Relaxed surfaces of Nb12O29 (C2/m)

Miller indices refer to the conventional cell with roughly a = 20.8 Å, b = 3.8 Å, c = 15.7 Å, beta = 113.1°. A slab's termination, or an adsorbate's site, needn't be the most stable one. Unless it was free, the lattice is the bulk crystal's, which may come from another functional.

A (001) slab with F added as an adsorbate (FNb24O58, net moment 1.6 μB), relaxed in r2SCAN with the first 44 atoms held:
83
Lattice="7.6233 0 0 -1.9058 10.4222 0 0 0 27.6652" pbc="T T F"
O 1.906 0.004 6.213
O 5.717 0.004 6.213
O 0 2.054 6.346
O 3.812 2.054 6.346
O 1.906 4.369 6.342
O 5.717 4.369 6.342
O 0 6.061 6.341
O 3.812 6.061 6.341
O 1.906 8.376 6.347
O 5.717 8.376 6.347
Nb 0 0.004 6.718
Nb 3.812 0.004 6.718
Nb 0 3.836 6.78
Nb 3.812 3.836 6.78
Nb 1.906 6.594 6.779
Nb 5.717 6.594 6.779
O 0 0.004 8.464
O 3.812 0.004 8.464
O 0 3.873 8.539
O 3.812 3.873 8.539
O 1.906 6.553 8.538
O 5.717 6.553 8.538
O 1.906 0 10.425
O 5.717 0 10.425
O 1.906 4.343 10.537
O 5.717 4.343 10.537
O 0 6.08 10.536
O 3.812 6.08 10.536
O 0 2.012 10.607
O 3.812 2.012 10.607
O 1.906 8.411 10.606
O 5.717 8.411 10.606
Nb 0 0 10.685
Nb 3.812 0 10.685
Nb 0 3.819 10.691
Nb 3.812 3.819 10.691
Nb 1.906 6.603 10.69
Nb 5.717 6.603 10.69
O 0 0 12.583
O 3.812 0 12.583
O 0 3.94 12.583
O 3.812 3.94 12.583
O 1.906 6.483 12.582
O 5.717 6.483 12.582
Nb 3.882 0.004 14.478
O 3.796 2.01 14.546
Nb 3.801 3.82 14.473
Nb 1.897 6.611 14.471
Nb 5.707 6.608 14.471
O 1.894 8.423 14.539
O 5.703 8.42 14.517
Nb -1.836 10.418 14.481
O -0.011 2.012 14.606
Nb -0.01 3.822 14.578
O 1.902 4.355 14.617
O 5.707 4.355 14.617
O -0.007 6.1 14.624
O 3.805 6.081 14.597
O 1.909 0.017 14.726
O 5.722 0.021 14.724
O 3.807 3.844 16.572
O -0.007 3.944 16.641
O 1.952 6.592 16.584
O 5.664 6.609 16.587
O 5.714 10.265 16.649
O 1.906 10.403 16.671
Nb 3.805 3.809 18.333
Nb 1.901 6.589 18.343
Nb 5.717 6.567 18.347
Nb 5.715 10.339 18.398
Nb 1.906 10.404 18.42
Nb 0.001 3.753 18.507
O 0.005 1.93 18.619
O 1.939 4.381 18.668
O 5.676 4.382 18.668
O 0 6.129 18.675
O 3.802 2.02 18.778
O 3.805 6.041 18.778
O 1.927 8.372 18.8
O 5.688 8.336 18.856
O -0.003 10.369 18.892
O 3.809 10.395 18.896
F -0.01 4.015 20.424
